Relaxed point defects in Sc2Se2S (C2/m)

Each is one defect in a periodic cell, named by the atoms that it adds and removes. Nearby atoms may have rearranged, and its site needn't be the most stable one. Unless it was free, the lattice is the bulk crystal's, which may come from another functional.

One interstitial Rh atom (RhS10Sc20Se20, charge +3), loosely relaxed in r2SCAN:
51
Lattice="8.4559 0 -6.1765 0 -11.4581 0 -7.8549 -5.7291 -6.2158" pbc="T T T"
Se 1.661 -15.33 -10.813
S 1.764 -11.266 -10.773
Se 1.771 -7.753 -10.714
Sc -0.407 -11.539 -9.268
Rh 2.901 -9.605 -9.291
Sc 2.89 -5.674 -9.292
Se 4.015 -7.754 -7.876
Se -2.434 -15.314 -7.769
Se -5.684 -13.351 -7.757
Se 0.845 -13.345 -7.774
S 4.038 -11.268 -7.809
Se -5.675 -9.573 -7.777
Se 0.855 -9.568 -7.81
Se -2.405 -7.63 -7.787
Se 4.129 -3.879 -7.762
S -2.344 -11.426 -7.621
S -5.648 -5.74 -7.638
S 0.912 -5.745 -7.636
Sc -4.57 -11.488 -6.262
Sc -4.572 -7.554 -6.264
Sc -4.588 -15.341 -6.193
Sc -1.324 -13.355 -6.207
Sc 1.912 -11.491 -6.151
Sc 8.412 -11.431 -6.209
Sc 5.174 -9.599 -6.16
Sc -1.331 -9.546 -6.201
Sc -1.333 -5.723 -6.198
Sc 5.242 -5.708 -6.164
Sc 1.926 -3.888 -6.195
Sc 5.203 -1.975 -6.162
Sc 1.915 -7.558 -6.145
S 6.183 -11.51 -4.811
S -0.314 -11.42 -4.786
S -3.576 -5.741 -4.763
S 2.988 -5.748 -4.764
Se 3.031 -1.893 -4.654
Se -3.497 -13.335 -4.642
Se -3.514 -9.562 -4.598
Se 3.016 -9.579 -4.624
Se -0.252 -7.63 -4.623
Se 6.294 -7.623 -4.637
Se -0.229 -3.856 -4.621
Se 6.283 -3.868 -4.618
Sc -2.252 -11.524 -3.141
Sc 4.215 -11.455 -3.091
Sc 0.984 -5.725 -3.093
Se -1.093 -9.586 -1.567
Se -1.096 -1.887 -1.559
S -0.99 -5.781 -1.383
Sc 0.005 -7.697 -0.036
Sc 0.019 -3.875 -0.025

One interstitial Rh atom (RhS10Sc20Se20, charge +1, atomic moments summing to 1.7 μB), relaxed in r2SCAN:
51
Lattice="8.4559 0 -6.1765 0 -11.4581 0 -7.8549 -5.7291 -6.2158" pbc="T T T"
S 1.584 -11.425 -11.071
Se 1.722 -15.266 -10.838
Se 1.723 -7.595 -10.844
Sc -3.57 -17.159 -9.301
Sc -0.452 -11.433 -9.316
Sc 2.928 -5.702 -9.301
Rh 2.359 -11.425 -8.854
Se -2.371 -15.27 -7.77
Se -5.654 -13.32 -7.797
Se 0.9 -13.298 -7.798
Se 0.901 -9.56 -7.789
Se -5.653 -9.54 -7.785
Se -2.369 -7.59 -7.775
Se 4.141 -7.601 -7.771
Se 4.138 -3.803 -7.764
S -5.571 -5.699 -7.662
S -2.346 -11.432 -7.634
S 0.951 -5.703 -7.638
S 4.279 -11.435 -7.53
Sc -7.82 -17.16 -6.225
Sc -4.56 -15.301 -6.216
Sc -1.311 -13.304 -6.207
Sc -4.566 -11.434 -6.249
Sc -1.314 -9.558 -6.198
Sc -4.556 -7.554 -6.223
Sc 1.996 -7.541 -6.189
Sc -1.286 -5.7 -6.204
Sc 5.234 -5.703 -6.234
Sc 1.99 -3.862 -6.18
Sc 5.246 -9.519 -6.131
Sc 5.251 -1.887 -6.138
Sc 1.912 -11.423 -6.046
S -0.297 -11.43 -4.755
S -3.533 -5.696 -4.775
S 3.007 -5.7 -4.751
S 6.265 -11.429 -4.748
Se -0.19 -7.591 -4.658
Se -3.484 -13.303 -4.647
Se -3.487 -9.561 -4.642
Se 3.063 -9.531 -4.594
Se 6.312 -7.575 -4.634
Se -0.193 -3.809 -4.649
Se 6.313 -3.828 -4.627
Se 3.065 -1.868 -4.608
Sc -2.272 -11.437 -3.122
Sc 1.005 -5.699 -3.094
Se -1.078 -9.565 -1.584
Se -1.07 -1.836 -1.594
S -0.995 -5.705 -1.468
Sc 0.005 -7.63 -0.076
Sc -0.004 -3.774 -0.069

One interstitial Rh atom (RhS10Sc20Se20, charge -1), loosely relaxed in r2SCAN:
51
Lattice="8.4559 0 -6.1765 0 -11.4581 0 -7.8549 -5.7291 -6.2158" pbc="T T T"
S 1.611 -11.458 -10.957
Se 1.729 -7.704 -10.856
Se 1.727 -15.21 -10.848
Rh 0.464 -5.73 -9.918
Sc -0.355 -11.457 -9.293
Sc -3.603 -5.725 -9.314
Sc 2.977 -5.733 -9.28
Se -2.42 -15.288 -7.765
Se -5.672 -13.332 -7.803
Se 0.85 -13.349 -7.761
Se -5.675 -9.585 -7.795
Se 0.843 -9.572 -7.752
Se -2.414 -7.628 -7.774
Se 4.108 -7.624 -7.739
S -5.588 -5.732 -7.686
Se 4.107 -3.834 -7.73
S -2.36 -11.457 -7.64
S 4.159 -11.46 -7.614
S 0.893 -5.737 -7.558
Sc -4.602 -15.321 -6.214
Sc -1.331 -13.325 -6.21
Sc -4.604 -11.459 -6.211
Sc 1.917 -11.46 -6.181
Sc -1.337 -9.591 -6.195
Sc 5.181 -9.592 -6.177
Sc -4.595 -7.596 -6.226
Sc 1.941 -7.598 -6.178
Sc -1.326 -5.733 -6.201
Sc 5.184 -5.728 -6.175
Sc 1.932 -3.864 -6.166
Sc 5.188 -1.854 -6.183
S -0.312 -11.459 -4.758
S 6.17 -11.445 -4.755
S -3.548 -5.729 -4.798
Se -3.502 -13.337 -4.651
S 2.954 -5.727 -4.739
Se -3.509 -9.584 -4.642
Se 2.999 -9.581 -4.609
Se -0.249 -7.621 -4.625
Se 6.29 -7.603 -4.622
Se 6.287 -3.853 -4.613
Se -0.248 -3.835 -4.622
Se 3.013 -1.881 -4.619
Sc -2.306 -11.461 -3.109
Sc 0.949 -5.732 -3.085
Se -1.123 -9.555 -1.593
Se -1.121 -1.901 -1.597
S -1.038 -5.73 -1.452
Sc 0.072 -11.455 -0.118
Sc 0.004 -7.596 -0.026
Sc -0.002 -3.861 -0.021

One interstitial Rh atom (RhS10Sc20Se20, atomic moments summing to 0.9 μB), relaxed in r2SCAN:
51
Lattice="8.4559 0 -6.1765 0 -11.4581 0 -7.8549 -5.7291 -6.2158" pbc="T T T"
S 1.615 -11.457 -10.967
Se 1.731 -7.662 -10.867
Se 1.718 -15.267 -10.84
Rh 0.436 -5.752 -9.907
Sc -3.606 -17.179 -9.316
Sc -0.353 -11.457 -9.296
Sc 3.016 -5.731 -9.259
Se -2.415 -15.296 -7.766
Se -5.689 -13.344 -7.785
Se 0.845 -13.345 -7.758
Se -5.69 -9.578 -7.782
Se 0.844 -9.573 -7.751
Se -2.401 -7.618 -7.781
Se 4.107 -7.613 -7.728
S -5.583 -5.728 -7.683
Se 4.106 -3.844 -7.719
S -2.35 -11.458 -7.643
S 4.155 -11.46 -7.62
S 0.915 -5.731 -7.542
Sc -4.572 -15.323 -6.215
Sc -1.331 -13.322 -6.207
Sc -4.603 -11.459 -6.223
Sc 1.925 -11.458 -6.181
Sc -1.334 -9.591 -6.195
Sc 5.172 -9.579 -6.19
Sc -4.562 -7.595 -6.24
Sc 1.941 -7.617 -6.162
Sc -1.315 -5.731 -6.192
Sc 5.179 -1.866 -6.196
Sc 5.186 -5.726 -6.147
Sc 1.934 -3.842 -6.147
S -0.319 -11.458 -4.757
S 6.152 -11.442 -4.779
S -3.535 -5.732 -4.794
Se -3.515 -13.339 -4.655
S 2.955 -5.727 -4.733
Se -3.516 -9.578 -4.65
Se 3.005 -9.58 -4.607
Se -0.248 -7.62 -4.619
Se 6.293 -7.618 -4.614
Se -0.247 -3.836 -4.613
Se 6.293 -3.836 -4.606
Se 3.02 -1.877 -4.616
Sc -2.321 -11.457 -3.116
Sc 0.953 -5.734 -3.101
Se -1.125 -9.553 -1.598
Se -1.125 -1.902 -1.606
S -1.049 -5.734 -1.456
Sc 0.06 -11.46 -0.169
Sc -0.019 -7.582 -0.035
Sc -0.024 -3.88 -0.031

One interstitial Rh atom (RhS10Sc20Se20, charge +2, atomic moments summing to 0.9 μB), loosely relaxed in r2SCAN:
51
Lattice="8.4559 0 -6.1765 0 -11.4581 0 -7.8549 -5.7291 -6.2158" pbc="T T T"
S 1.662 -11.442 -10.899
Se 1.669 -15.348 -10.809
Se 1.768 -7.763 -10.722
Sc -0.406 -11.517 -9.295
Rh 2.901 -9.666 -9.3
Sc 2.918 -5.696 -9.278
Se -2.435 -15.321 -7.764
Se -5.684 -13.354 -7.771
Se 0.837 -13.337 -7.777
S 4.059 -11.293 -7.795
Se -5.684 -9.587 -7.761
Se 0.844 -9.555 -7.799
Se -2.412 -7.623 -7.777
Se 4.106 -7.616 -7.761
Se 4.11 -3.852 -7.751
S -2.353 -11.436 -7.628
S -5.635 -5.748 -7.636
S 0.923 -5.738 -7.641
Sc -4.596 -15.342 -6.191
Sc -7.841 -13.367 -6.215
Sc -1.331 -13.338 -6.212
Sc -4.594 -11.497 -6.227
Sc 1.925 -11.47 -6.187
Sc 8.423 -11.445 -6.195
Sc -1.329 -9.571 -6.208
Sc 5.183 -9.567 -6.175
Sc -4.583 -7.58 -6.243
Sc -1.32 -5.727 -6.198
Sc 5.232 -5.715 -6.174
Sc 1.912 -3.87 -6.189
Sc 5.198 -1.959 -6.172
Sc 1.94 -7.54 -6.147
S 6.184 -11.493 -4.815
S -0.303 -11.432 -4.789
S -3.563 -5.744 -4.771
S 2.981 -5.713 -4.749
Se 3.022 -1.881 -4.657
Se -3.493 -13.341 -4.636
Se -3.497 -9.567 -4.603
Se 3.015 -9.576 -4.635
Se -0.242 -7.635 -4.634
Se 6.281 -7.622 -4.623
Se -0.242 -3.845 -4.623
Se 6.285 -3.846 -4.612
Sc -2.245 -11.503 -3.126
Sc 4.216 -11.457 -3.1
Sc 0.976 -5.732 -3.103
Se -1.081 -9.599 -1.557
Se -1.094 -1.891 -1.554
S -1.009 -5.776 -1.429
Sc -0.003 -3.908 -0.021
